Relaxed surfaces of Ba5B3O9Cl (C2221)

Miller indices refer to the conventional cell with roughly a = 10.4 Å, b = 14.8 Å, c = 7.9 Å. A slab's termination, or an adsorbate's site, needn't be the most stable one. Unless it was free, the lattice is the bulk crystal's, which may come from another functional.

A (110) slab (12 B, 20 Ba, 4 Cl and 36 O atoms), relaxed in r2SCAN with the first 36 atoms held:
72
Lattice="7.9139 0 0 0 9.1184 0 0 0 32.7443" pbc="T T F"
Ba 0 7.479 12.158
O 3.845 1.612 12.937
O 7.836 1.149 13.077
Cl 1.978 5.461 13.807
O 4.903 3.485 13.967
B 4.201 2.305 14.082
Ba 3.502 8.432 14.166
B 0.244 0.647 14.34
Ba 7.459 3.639 14.255
O 0.946 8.586 14.455
Cl 5.935 6.61 14.615
O 3.879 1.804 15.344
O 7.802 1.341 15.484
Ba 3.957 4.592 16.263
Ba 0.455 6.804 16.481
O 3.011 7.127 16.529
O 1.21 4.155 16.864
O 6.704 4.174 16.877
Ba 1.978 1.295 17.29
Ba 5.935 1.347 17.327
B 0 3.782 17.414
B 3.713 7.418 17.678
O 4.069 8.729 17.943
O 3.957 3.055 18.448
O 0.077 8.754 18.426
O 0 2.98 18.555
O 4.034 6.4 18.576
O 0.112 6.424 19.059
B 7.67 7.736 19.325
B 3.957 2.253 19.588
Ba 1.978 4.688 19.676
Ba 5.935 4.74 19.713
O 2.747 1.861 20.126
O 5.167 1.88 20.139
O 6.968 8.027 20.474
Ba 4.412 8.35 20.521
Ba 0.43 3.326 7.804
O 2.544 4.513 8.21
O 1.295 0.952 8.332
O 6.792 1.043 8.375
B 0.079 0.604 8.849
Ba 5.942 7.56 8.902
Ba 2.043 7.232 8.951
B 3.537 4.54 9.154
O 4.206 5.773 9.325
O 7.823 5.717 9.68
O 3.966 8.993 9.898
O 3.826 3.519 10.05
O 0.07 8.885 9.984
O 0.038 3.361 10.264
B 7.604 4.669 10.583
Ba 2.063 1.665 10.957
Ba 5.882 1.719 10.984
B 3.996 8.223 11.043
O 2.806 7.749 11.567
O 5.227 7.899 11.582
O 7.013 4.915 11.801
Ba 4.442 5.261 11.971
Ba 0.052 1.55 20.797
O 3.956 4.285 21.346
O 7.799 4.443 21.621
O 4.697 6.373 22.186
B 4.391 5.042 22.391
Cl 1.844 8.578 22.584
B 0.76 4.135 22.683
Ba 3.596 2.224 22.812
O 1.198 2.853 22.804
Ba 7.206 6.771 22.787
O 1.181 5.181 23.508
O 4.453 4.548 23.677
Cl 5.273 8.925 24.231
Ba 3.129 6.485 24.418

A (130) slab (18 B, 30 Ba, 6 Cl and 54 O atoms), relaxed in r2SCAN with the first 44 atoms held:
108
Lattice="7.9139 0 0 0 17.4148 0 0 0 29.3353" pbc="T T F"
B 0.244 3.182 12.125
O 6.968 8.127 12.113
Ba 4.412 8.385 12.313
O 0 12.616 12.449
O 3.957 12.733 12.393
Ba 0.455 16.965 12.529
B 4.201 4.752 12.717
O 3.011 17.223 12.729
B 3.957 11.474 12.99
O 4.903 5.835 13.199
O 2.747 10.868 13.265
O 5.167 10.878 13.285
O 7.802 3.222 13.462
Ba 7.459 5.827 13.525
O 3.879 3.694 13.569
Ba 0 10.202 13.593
B 3.713 16.91 13.873
Cl 1.978 7.634 14.033
O 4.034 15.581 14.153
Ba 1.978 13.549 14.266
Ba 5.935 13.576 14.324
O 0.112 15.364 14.585
O 4.069 0.505 14.75
Ba 1.978 2.293 15.012
Ba 5.935 2.32 15.069
O 0.077 0.289 15.183
Cl 5.935 8.235 15.303
B 7.67 16.374 15.463
Ba 3.957 5.667 15.742
Ba 3.502 10.042 15.81
O 7.836 12.175 15.767
O 3.845 12.647 15.873
O 1.21 4.991 16.05
O 6.704 5.001 16.071
O 0.946 10.034 16.137
B 0 4.395 16.345
B 0.244 11.117 16.618
O 6.968 16.061 16.606
Ba 4.412 16.319 16.806
O 0 3.136 16.942
O 3.957 3.253 16.886
Ba 0.455 7.484 17.022
O 3.011 7.742 17.223
B 4.201 12.687 17.21
O 3.785 5.138 8.221
Ba 0.15 9.731 8.177
B 4.061 13.881 8.539
O 5.308 14.004 8.489
B 3.749 3.835 8.654
O 2.449 9.387 8.722
O 2.837 13.768 8.807
Ba 0.061 14.575 8.919
O 2.476 3.286 8.956
O 0.042 12.154 8.962
O 4.931 3.212 9.054
Ba 0.07 2.354 9.253
Cl 1.895 17.13 9.398
B 3.495 9.05 9.535
Ba 1.945 5.917 9.785
O 7.634 7.658 9.821
Ba 5.642 5.724 9.869
O 3.794 7.743 9.898
O 4.208 10.066 10.174
Cl 6.032 0.08 10.387
Ba 2.016 11.619 10.557
Ba 6.019 11.794 10.628
O 7.904 9.842 10.785
B 7.51 8.509 10.906
Ba 3.58 2.129 11.071
O 7.81 4.217 11.246
Ba 3.935 15.237 11.318
O 3.729 4.784 11.423
O 6.749 14.449 11.471
O 0.916 2.077 11.641
O 1.245 14.454 11.559
B 0.025 13.858 11.841
B 3.982 2.011 17.494
O 4.873 13.792 17.694
O 5.202 1.415 17.777
O 2.793 1.42 17.865
O 7.686 11.086 17.913
Ba 7.892 0.632 18.017
O 3.853 11.652 18.089
Ba 7.537 13.74 18.265
B 3.553 7.36 18.43
O 3.947 6.027 18.55
Ba 2.062 4.075 18.707
Ba 5.972 4.25 18.778
Cl 2.075 15.789 18.949
O 0.251 5.803 19.161
O 7.751 8.126 19.437
O 3.677 8.211 19.514
Ba 1.685 10.145 19.466
Ba 5.902 9.952 19.55
B 7.452 6.819 19.8
Cl 5.852 16.154 19.937
Ba 4.027 13.515 20.082
O 0.974 12.657 20.282
Ba 4.018 1.294 20.417
O 3.999 3.715 20.373
O 6.433 12.583 20.379
O 6.794 2.101 20.528
O 6.406 6.482 20.613
B 7.706 12.034 20.682
O 1.351 1.865 20.846
B 0.104 1.988 20.796
O 7.742 10.731 21.114
Ba 4.107 6.138 21.158

A (111) slab (12 B, 20 Ba, 4 Cl and 36 O atoms), relaxed in r2SCAN with the first 33 atoms held:
72
Lattice="9.1184 0 0 3.0831 11.6734 0 0 0 28.5164" pbc="T T F"
O 4.887 0.781 11.974
Ba 4.43 3.632 12.141
B 1.7 6.277 12.062
O 9.508 6.323 12.504
Ba 5.48 11.332 12.495
O 6.063 5.876 12.763
O 2.719 5.834 12.907
O 7.257 3.823 13.011
B 5.388 0.07 13.066
B 6.865 5.038 13.536
Ba 7.771 8.042 13.457
O 7.778 10.661 13.58
O 6.568 0.462 13.66
O 4.944 8.893 13.718
Cl 0.575 1.638 13.98
Ba 9.887 4.66 14.503
Ba 11.433 10.313 14.673
O 4.424 3.542 14.762
O 7.238 5.453 14.799
B 5.336 9.318 14.971
Ba 4.379 6.288 15.075
Ba 6.722 2.407 15.343
O 4.963 10.543 15.487
O 6.138 8.48 15.744
O 9.483 8.627 15.714
B 3.73 2.943 15.8
B 10.501 7.748 16.087
O 2.551 3.503 16.238
O 2.694 8.185 16.169
O 10.21 6.428 16.35
Ba 7.823 10.751 16.341
O 4.232 1.797 16.419
O 8.027 0.337 16.584
O 4.422 3.264 8.202
Ba 2.48 4.72 8.895
B 5.193 3.763 9.218
O 7.887 10.01 9.285
Ba 4.069 0.879 9.462
Ba 9.827 8.58 9.641
O 4.971 5.064 9.722
O 6.054 2.947 9.939
O 9.505 3.409 10.121
B 7.042 9.229 10.07
B 1.333 2.44 10.43
O 7.5 7.94 10.44
O 2.666 2.859 10.507
O 5.853 9.691 10.533
O 1.062 1.124 10.611
Ba 7.691 5.196 10.643
O 2 6.611 10.719
Ba 4.574 7.518 11.388
Ba 7.713 1.563 11.468
Cl 11.539 10.067 11.483
Ba 1.401 1.03 17.045
O 4.376 6.193 17.568
Ba 7.755 6.994 17.598
Cl 8.513 3.603 17.666
B 10.808 11.516 17.837
Ba 4.509 8.846 18.11
O 6.454 0.105 18.323
Ba 2.216 5.028 18.289
O 6.106 11.435 18.468
O 11.718 10.783 18.558
B 5.046 5.679 18.714
O 7.434 9.487 18.759
Ba 4.848 1.914 19.112
O 4.609 4.441 19.158
O 5.976 6.498 19.249
B 6.984 10.711 19.266
Cl 10.001 7.1 20.008
Ba 9.658 10.046 20.214
O 7.517 11.284 20.388

A (010) slab (12 B, 20 Ba, 4 Cl and 36 O atoms), relaxed in r2SCAN with the first 30 atoms held:
72
Lattice="7.9139 0 0 0 10.4912 0 0 0 30.026" pbc="T T F"
B 7.67 2.04 12.245
B 4.201 8.451 12.245
O 4.069 3.742 12.262
O 7.802 6.749 12.262
O 0.077 3.361 12.561
O 3.879 7.13 12.561
O 6.968 1.268 13.144
O 4.903 9.223 13.144
Ba 1.978 5.246 13.265
Ba 5.935 5.246 13.328
Ba 4.412 1.415 13.435
Ba 7.459 9.076 13.435
Cl 1.978 0 14.668
Ba 0 2.509 15.37
O 2.747 3.252 15.359
O 5.167 3.252 15.382
B 3.957 3.917 15.37
O 0 5.181 15.37
O 3.957 5.311 15.37
B 0 6.574 15.37
O 1.21 7.24 15.359
O 6.704 7.24 15.382
Ba 3.957 7.982 15.37
Cl 5.935 0 16.073
Ba 3.502 1.415 17.305
Ba 0.455 9.076 17.305
Ba 1.978 5.246 17.412
Ba 5.935 5.246 17.476
O 0.946 1.268 17.597
O 3.011 9.223 17.597
Ba 4.092 2.508 7.97
Ba 7.779 7.983 7.97
O 3.986 0.036 8.122
B 7.903 1.349 8.069
O 1.211 2.011 8.081
Cl 5.935 5.246 8.086
O 2.746 8.481 8.081
B 3.968 9.142 8.069
O 7.885 10.455 8.122
O 6.713 2.025 8.266
O 5.158 8.466 8.266
Ba 0.335 3.807 9.7
Ba 3.622 6.684 9.7
Ba 1.978 0 9.903
Ba 5.935 0 10.02
O 3.065 3.978 10.08
O 0.892 6.513 10.08
O 4.038 1.886 10.765
O 7.833 8.605 10.765
B 3.714 3.211 11.012
B 0.243 7.28 11.012
O 0.139 1.509 11.059
O 3.818 8.983 11.059
O 7.903 3.395 18.203
O 3.968 7.096 18.203
B 0.3 2.083 18.515
B 3.657 8.408 18.515
O 3.748 3.831 18.782
O 0.208 6.661 18.782
O 0.001 1.587 19.793
B 4.334 3.092 19.81
B 7.537 7.4 19.81
O 3.956 8.904 19.793
O 4.015 1.725 19.933
O 7.856 8.766 19.933
Ba 1.978 0 20.374
Ba 5.935 0 20.492
O 5.246 3.72 20.618
O 6.625 6.771 20.618
Ba 7.687 4.288 20.72
Ba 4.184 6.203 20.72
Cl 1.978 5.246 22.554

A (021) slab (12 B, 20 Ba, 4 Cl and 36 O atoms), relaxed in r2SCAN with the first 30 atoms held:
72
Lattice="10.4912 0 0 -5.2456 10.8747 0 0 0 26.678" pbc="T T F"
O 6.513 4.452 11.385
Ba 1.415 9.235 11.363
O 1.994 1.363 11.518
O -3.361 8.248 11.634
O -1.268 9.393 11.912
O 3.742 8.181 11.981
B -2.04 8.265 12.084
Ba 0 5.076 12.227
O -0.065 2.236 12.356
B 1.329 2.236 12.356
Ba 7.755 2.236 12.356
Ba 5.246 10.27 12.486
B 3.205 7.082 12.629
O -1.503 7.165 12.732
O 3.978 5.954 12.801
O 1.884 7.099 13.079
O 1.994 3.108 13.195
O 6.513 0.02 13.328
Ba 6.661 6.111 13.35
Ba 3.83 0.578 13.452
Cl 5.246 3.194 14.225
O -1.994 4.227 14.249
O 1.503 0.023 14.541
O 8.607 0.365 14.454
B 2.04 10.79 14.464
Ba 0 7.999 14.895
B -1.329 5.115 15.07
O 0.065 5.115 15.07
Ba 2.737 5.115 15.07
Ba 0 2.232 15.246
Cl -2.569 8.447 7.433
Ba -1.158 5.995 8.496
O 3.187 9.364 9.259
O 7.052 5.626 9.362
Ba 4.994 7.492 9.61
Ba -0.151 2.191 9.659
O 3.041 5.883 9.663
O 5.349 10.357 9.695
B 1.711 5.645 9.816
Ba -2.57 10.272 9.83
B 3.924 10.32 9.816
O 1.282 4.298 9.923
O 0.731 6.609 10.007
Cl 5.203 1.215 10.349
O -1.864 4.083 10.302
B 7.361 4.719 10.329
O 8.664 0.412 10.699
Ba 3.859 3.932 11.114
O 1.473 10.214 15.593
O -1.955 9.741 15.656
B -3.23 10.312 15.673
O -1.981 6.004 15.921
Cl 5.261 6.927 16.14
Ba 3.694 9.575 16.683
Ba 6.544 4.041 16.776
O 1.773 7.216 16.889
O -3.939 10.226 16.879
O 1.742 3.147 17.224
O 4.002 3.955 17.162
Ba -2.66 7.994 17.403
B 3.134 2.988 17.523
Ba 5.433 0.111 17.688
O 9.448 1.07 17.691
O -1.481 3.402 17.727
B 8.536 2.096 17.827
Ba 0.223 5.253 17.756
B 1.186 8.103 17.786
O 7.191 1.876 17.937
O -0.228 8.002 17.91
O 3.481 1.818 18.183
O 1.852 9.087 18.432
Ba 1.178 1.117 18.725

A (011) slab (18 B, 30 Ba, 6 Cl and 54 O atoms), relaxed in r2SCAN with the first 49 atoms held:
108
Lattice="10.4912 0 0 0 16.8863 0 0 0 27.6341" pbc="T T F"
O 9.223 1.523 11.654
B 3.205 3.942 11.718
B 8.451 2.647 11.854
O 3.978 5.065 11.918
O 3.742 2.693 11.978
O 8.607 10.889 12.149
Cl 0 15.338 12.115
Ba 1.415 1.496 12.225
O 1.503 11.241 12.177
O 7.13 2.518 12.286
B 7.286 11.318 12.284
O 1.994 7.886 12.46
O 3.252 16.309 12.471
Ba 0 5.712 12.743
Ba 5.246 14.099 12.773
Ba 3.83 10.366 13.029
O 6.513 10.853 13.326
B 3.917 0 13.534
O 5.311 0 13.534
Ba 7.982 0 13.534
B 1.329 8.443 13.534
Ba 7.755 8.443 13.534
O 10.426 8.443 13.534
O 6.513 6.033 13.741
Ba 3.83 6.521 14.039
Ba 5.246 2.787 14.295
Ba 0 11.174 14.324
O 3.252 0.577 14.597
O 1.994 9 14.608
B 7.286 5.568 14.783
O 7.13 14.368 14.782
Ba 1.415 15.39 14.843
O 1.503 5.645 14.891
O 8.607 5.998 14.919
Cl 0 1.548 14.952
O 3.978 11.821 15.15
O 3.742 14.194 15.089
B 8.451 14.24 15.214
B 3.205 12.944 15.349
O 9.223 15.363 15.413
O 8.988 12.99 15.474
O 3.361 4.3 15.644
Cl 5.246 8.75 15.611
O 6.749 4.652 15.672
Ba 6.661 11.794 15.721
B 2.04 4.73 15.78
O 1.884 12.816 15.781
O 7.24 1.298 15.955
O 8.497 9.72 15.966
O 0.879 16.206 8.782
O 0.649 1.657 9.144
O 7.525 14.79 9.089
B 1.454 0.521 9.165
Ba 10.413 3.946 9.431
O 8.539 5.795 9.36
Ba 9.088 16.84 9.515
O 2.696 0.563 9.752
Ba 2.722 14.718 9.838
O 0.187 6.737 9.988
O 5.271 15.135 10.001
B 9.263 6.637 10.132
B 6.64 15.156 10.072
O 1.102 12.543 10.237
Ba 2.702 6.644 10.351
Ba 8.947 13.196 10.496
Ba 5.022 0.716 10.847
Ba 10.401 9.5 10.959
O 8.734 7.287 11.245
Cl 5.234 8.137 11.195
O 7.204 15.705 11.247
O 1.894 4.158 11.271
Ba 6.757 5.239 11.292
B 1.921 12.234 11.301
O 6.831 12.322 11.487
O 9.006 3.904 11.634
O 3.145 12.803 11.584
Ba 10.487 7.456 16.246
Ba 5.161 16.014 16.244
Ba 9.028 3.9 16.674
Ba 2.535 1.735 16.946
O 5.16 1.986 16.929
O 1.292 4.304 16.859
Ba 2.849 10.245 16.949
B 6.547 1.934 16.996
O 0.116 10.246 17.03
B 9.188 10.247 17.044
O 0.853 16.03 17.344
Ba 9.119 0.229 17.477
Ba 0.127 13.254 17.631
O 3.185 16.237 17.742
Ba 5.364 4.694 17.853
O 7.262 2.507 18.005
B 2.021 15.557 18.033
O 9.484 5.915 18.244
O 8.596 10.724 18.182
Cl 5.146 11.828 18.434
O 7.139 6.396 18.498
O 1.637 7.811 18.486
Ba 6.444 8.926 18.594
B 3.032 7.555 18.682
O 3.881 8.618 18.693
O 3.428 6.242 18.83
B 8.447 6.671 18.762
O 1.862 14.443 18.78
Cl 0.292 2.208 19.21
Ba 1.184 5.209 19.241
O 8.775 7.831 19.469
Ba 10.484 9.458 19.592

A (001) slab (24 B, 40 Ba, 8 Cl and 72 O atoms), relaxed in r2SCAN:
144
Lattice="10.4912 0 0 0 14.917 0 0 0 31.6278" pbc="T T F"
Cl 0.44 1.903 7.705
Ba 0.075 4.976 8.123
Ba 0.352 9.743 8.204
O 6.951 5.446 8.679
O 2.198 7.824 8.754
O 1.073 12.359 8.806
O 7.457 0.085 8.954
Ba 4.48 4.751 9.194
Ba 8.966 13.051 9.252
B 7.461 4.493 9.538
O 8.661 10.059 9.545
O 0.032 7.287 9.588
O 1.873 4.534 9.674
B 1.911 11.789 9.744
Ba 2.662 0.002 9.796
B 1.413 7.486 9.836
O 8.826 4.576 9.877
O 5.197 14.909 9.927
B 6.574 0.045 9.992
O 6.668 3.533 10.114
Ba 7.93 7.392 10.088
B 7.437 10.457 10.139
O 3.297 2.677 10.176
O 1.543 10.497 10.188
O 3.081 12.312 10.212
Ba 8.97 1.895 10.328
B 2.054 3.273 10.263
Ba 3.855 9.284 10.343
O 7.131 11.769 10.284
O 6.564 9.486 10.614
O 1.018 2.713 10.954
O 1.846 7.505 11.142
O 7.118 0.094 11.299
Cl 5.16 6.558 11.645
Cl 0.014 14.215 11.656
Ba 5.226 12.877 11.771
Ba 5.276 2.023 11.872
Ba 0.163 5.281 11.907
Ba 0.069 9.46 12.01
O 3.215 0.013 12.624
O 8.539 7.451 12.625
O 9.2 2.181 12.936
O 3.98 9.618 12.856
Ba 6.651 9.446 13.33
Ba 1.398 1.919 13.379
B 8.457 3.117 13.615
B 3.211 10.533 13.558
O 8.984 10.55 13.741
O 3.731 3.066 13.798
O 1.905 4.638 13.828
B 3.871 14.91 13.842
Ba 7.962 14.903 13.833
O 9.004 4.359 13.907
O 0.074 7.419 13.883
Ba 2.762 7.404 13.892
B 9.174 7.423 13.862
O 1.892 10.21 13.888
O 3.743 11.752 13.91
O 7.107 12.054 13.873
O 5.261 14.909 13.877
O 7.139 2.829 13.985
B 3.222 4.297 14.149
B 8.446 11.775 14.119
Ba 1.409 12.961 14.199
Ba 6.65 5.509 14.284
O 4.006 5.196 14.843
O 9.248 12.69 14.761
O 8.475 7.429 15.039
O 3.178 14.883 15.039
Ba 5.247 2.086 15.784
Cl 5.27 8.187 15.769
Ba 10.489 9.545 15.844
Ba 5.242 12.828 15.774
Cl 10.467 0.729 15.859
Ba 0.003 5.37 15.853
O 2.067 7.425 16.589
O 7.262 14.888 16.588
O 1.24 12.654 16.785
O 6.488 5.231 16.867
Ba 9.086 12.968 17.343
Ba 3.837 5.503 17.429
B 7.29 4.316 17.509
B 2.024 11.756 17.479
O 8.597 10.287 17.643
O 3.354 2.751 17.74
O 1.502 4.293 17.718
O 6.733 11.817 17.72
Ba 2.483 14.863 17.736
O 5.171 14.877 17.745
O 8.63 4.595 17.755
Ba 7.775 7.444 17.795
B 1.375 7.451 17.786
O 10.476 7.45 17.75
O 1.515 10.524 17.829
O 3.341 12.096 17.799
B 6.562 14.882 17.766
O 6.753 3.091 17.887
B 7.28 10.575 18.013
B 2.034 3.075 18.07
Ba 3.847 9.378 18.249
Ba 9.086 1.987 18.297
O 6.537 9.64 18.692
O 1.265 2.16 18.772
O 2.03 7.471 19.003
O 7.198 14.909 19.002
Ba 5.177 2.002 19.617
Ba 5.083 12.739 19.721
Ba 10.461 9.482 19.755
Ba 0.02 5.418 19.857
Cl 5.231 6.756 19.972
Cl 0.085 14.017 19.983
O 8.619 7.552 20.328
O 3.399 0.046 20.486
O 4.228 10.172 20.674
O 9.173 2.027 21.013
Ba 1.39 1.826 21.285
O 8.606 4.311 21.344
Ba 6.767 9.354 21.3
O 3.702 3.038 21.44
O 2.164 4.854 21.416
B 3.192 10.731 21.365
B 8.3 2.998 21.488
O 1.949 10.136 21.451
O 9.069 10.992 21.513
Ba 7.807 14.851 21.54
B 9.162 7.504 21.636
O 0.049 7.45 21.701
B 3.832 0.028 21.792
Ba 2.584 7.461 21.832
O 6.911 12.034 21.751
B 3.335 4.331 21.884
O 3.373 11.993 21.954
O 5.213 14.746 22.04
O 7.076 2.6 22.082
B 8.276 11.952 22.089
Ba 6.77 5.592 22.376
Ba 0.765 12.209 22.434
O 8.279 7.543 22.674
O 4.173 4.901 22.822
O 3.047 0.365 22.874
O 8.786 12.904 22.949
Ba 4.894 2.284 23.424
Ba 5.171 12.435 23.504
Cl 4.806 9.361 23.923
